Relaxed structures from a DFT study of PH2 adsorbed on Al/Ni-terminated NiAl(110)

They can include metastable forms and reference structures, such as a clean host or a free molecule. Learned potentials proposed many of the starting structures, and made any amorphous part.

A slab (Al32H2Ni32P), relaxed in rev-vdW-DF2 with the first 32 atoms held:
67
Lattice="9.9787 0 0 -3.3262 9.408 0 0 0 22.5" pbc="T T F"
Ni 0 0 6
Al 2.495 0 6
Ni 4.989 0 6
Al 7.484 0 6
Al -0.832 2.352 6
Ni 1.663 2.352 6
Al 4.158 2.352 6
Ni 6.652 2.352 6
Ni -1.663 4.704 6
Al 0.832 4.704 6
Ni 3.326 4.704 6
Al 5.821 4.704 6
Al -2.495 7.056 6
Ni 0 7.056 6
Al 2.495 7.056 6
Ni 4.989 7.056 6
Al 0.832 1.176 8.037
Ni 3.326 1.176 8.037
Al 5.821 1.176 8.037
Ni 8.316 1.176 8.037
Ni 0 3.528 8.037
Al 2.495 3.528 8.037
Ni 4.989 3.528 8.037
Al 7.484 3.528 8.037
Al -0.832 5.88 8.037
Ni 1.663 5.88 8.037
Al 4.158 5.88 8.037
Ni 6.653 5.88 8.037
Ni -1.663 8.232 8.037
Al 0.832 8.232 8.037
Ni 3.326 8.232 8.037
Al 5.821 8.232 8.037
Ni 0 0.001 10.035
Al 2.495 0 10.042
Al 4.167 2.345 10.046
Ni 1.641 2.362 10.049
Ni 6.654 2.352 10.035
Ni -1.646 4.686 10.049
Ni 3.31 4.721 10.049
Al 5.821 4.704 10.042
Ni 0.023 7.046 10.049
Ni 4.989 7.056 10.035
Al 7.475 7.062 10.046
Ni 1.663 9.407 10.035
Al 7.484 0 10.051
Al -0.829 2.356 10.091
Al 0.832 4.704 10.062
Al 2.492 7.052 10.091
Ni 3.331 1.142 11.973
Ni 8.294 1.145 11.986
Ni 5.023 3.535 11.973
Ni 6.62 5.873 11.973
Ni -1.667 8.266 11.974
Ni 3.348 8.262 11.986
Al 2.589 3.462 12.058
Ni 0.023 3.56 12.112
Ni 1.641 5.846 12.112
Al -0.925 5.947 12.058
Al 0.824 1.177 12.163
Al 5.819 1.177 12.175
Al 7.488 3.521 12.163
Al 4.154 5.887 12.162
Al 0.84 8.23 12.163
Al 5.823 8.23 12.175
P 0.83 4.704 13.829
H 1.703 4.088 14.779
H -0.044 5.323 14.776

A slab (Al32H2Ni32P), relaxed in rev-vdW-DF2 with the first 32 atoms held:
67
Lattice="9.9787 0 0 -3.3262 9.408 0 0 0 22.5" pbc="T T F"
Ni 0 0 6
Al 2.495 0 6
Ni 4.989 0 6
Al 7.484 0 6
Al -0.832 2.352 6
Ni 1.663 2.352 6
Al 4.158 2.352 6
Ni 6.652 2.352 6
Ni -1.663 4.704 6
Al 0.832 4.704 6
Ni 3.326 4.704 6
Al 5.821 4.704 6
Al -2.495 7.056 6
Ni 0 7.056 6
Al 2.495 7.056 6
Ni 4.989 7.056 6
Al 0.832 1.176 8.037
Ni 3.326 1.176 8.037
Al 5.821 1.176 8.037
Ni 8.316 1.176 8.037
Ni 0 3.528 8.037
Al 2.495 3.528 8.037
Ni 4.989 3.528 8.037
Al 7.484 3.528 8.037
Al -0.832 5.88 8.037
Ni 1.663 5.88 8.037
Al 4.158 5.88 8.037
Ni 6.653 5.88 8.037
Ni -1.663 8.232 8.037
Al 0.832 8.232 8.037
Ni 3.326 8.232 8.037
Al 5.821 8.232 8.037
Ni 0.006 -0.001 10.028
Ni 6.652 2.344 10.037
Al -0.821 2.354 10.04
Ni -1.66 4.705 10.029
Al 0.83 4.706 10.05
Al 2.5 7.044 10.04
Ni 0.001 7.051 10.023
Ni 4.995 7.053 10.028
Al 4.173 9.397 10.047
Al 2.509 0.006 10.086
Ni 4.994 0.006 10.051
Ni 1.689 2.34 10.053
Al 4.166 2.337 10.063
Ni 3.355 4.676 10.056
Al 5.823 4.691 10.086
Al -2.491 7.056 10.054
Ni 8.343 1.183 11.96
Ni -0.026 3.524 11.978
Ni 1.66 5.904 11.974
Ni 6.669 5.9 11.982
Ni -1.669 8.215 11.982
Ni 3.332 8.206 11.963
Al 5.904 1.126 12.112
Ni 3.32 1.187 12.109
Ni 4.928 3.499 12.079
Al 7.478 3.534 12.134
Al 2.412 3.59 12.096
Al 0.831 8.212 12.127
Al 0.818 1.169 12.15
Al -0.83 5.879 12.166
Al 4.165 5.892 12.15
Al 5.824 8.233 12.168
H 3.395 1.291 13.822
P 4.507 2.351 13.951
H 5.527 1.331 14.236

A slab (Al32H2Ni32P), relaxed in rev-vdW-DF2 with the first 32 atoms held:
67
Lattice="9.9787 0 0 -3.3262 9.408 0 0 0 22.5" pbc="T T F"
Ni 0 0 6
Al 2.495 0 6
Ni 4.989 0 6
Al 7.484 0 6
Al -0.832 2.352 6
Ni 1.663 2.352 6
Al 4.158 2.352 6
Ni 6.652 2.352 6
Ni -1.663 4.704 6
Al 0.832 4.704 6
Ni 3.326 4.704 6
Al 5.821 4.704 6
Al -2.495 7.056 6
Ni 0 7.056 6
Al 2.495 7.056 6
Ni 4.989 7.056 6
Al 0.832 1.176 8.037
Ni 3.326 1.176 8.037
Al 5.821 1.176 8.037
Ni 8.316 1.176 8.037
Ni 0 3.528 8.037
Al 2.495 3.528 8.037
Ni 4.989 3.528 8.037
Al 7.484 3.528 8.037
Al -0.832 5.88 8.037
Ni 1.663 5.88 8.037
Al 4.158 5.88 8.037
Ni 6.653 5.88 8.037
Ni -1.663 8.232 8.037
Al 0.832 8.232 8.037
Ni 3.326 8.232 8.037
Al 5.821 8.232 8.037
Al 7.495 0.017 10.033
Ni 1.657 2.348 10.025
Al 4.159 2.358 10.041
Ni 6.647 2.356 10.028
Al 5.815 4.704 10.048
Ni 8.307 4.685 10.017
Al -2.492 7.047 10.042
Ni 4.991 7.063 10.02
Ni -3.324 9.401 10.032
Al 2.489 0.006 10.054
Al 9.146 2.345 10.05
Al 0.828 4.71 10.072
Ni 3.303 4.716 10.066
Al 2.486 7.05 10.087
Ni 0.023 7.083 10.089
Ni 1.664 9.392 10.069
Ni 3.395 8.3 11.934
Ni 3.325 1.215 11.964
Ni 8.324 1.179 11.983
Ni -0.02 3.489 11.973
Ni 4.995 3.522 11.974
Ni 6.659 5.867 11.975
Ni -1.676 8.213 11.959
Ni 1.739 5.784 12.092
Al -0.847 5.851 12.088
Al 4.206 5.876 12.127
Al 0.834 1.161 12.168
Al 5.828 1.198 12.163
Al 2.497 3.489 12.158
Al 7.483 3.52 12.171
Al 5.835 8.226 12.169
Al 0.781 8.335 12.236
P 1.564 6.891 13.974
H 2.659 7.288 14.789
H 0.649 6.482 14.99
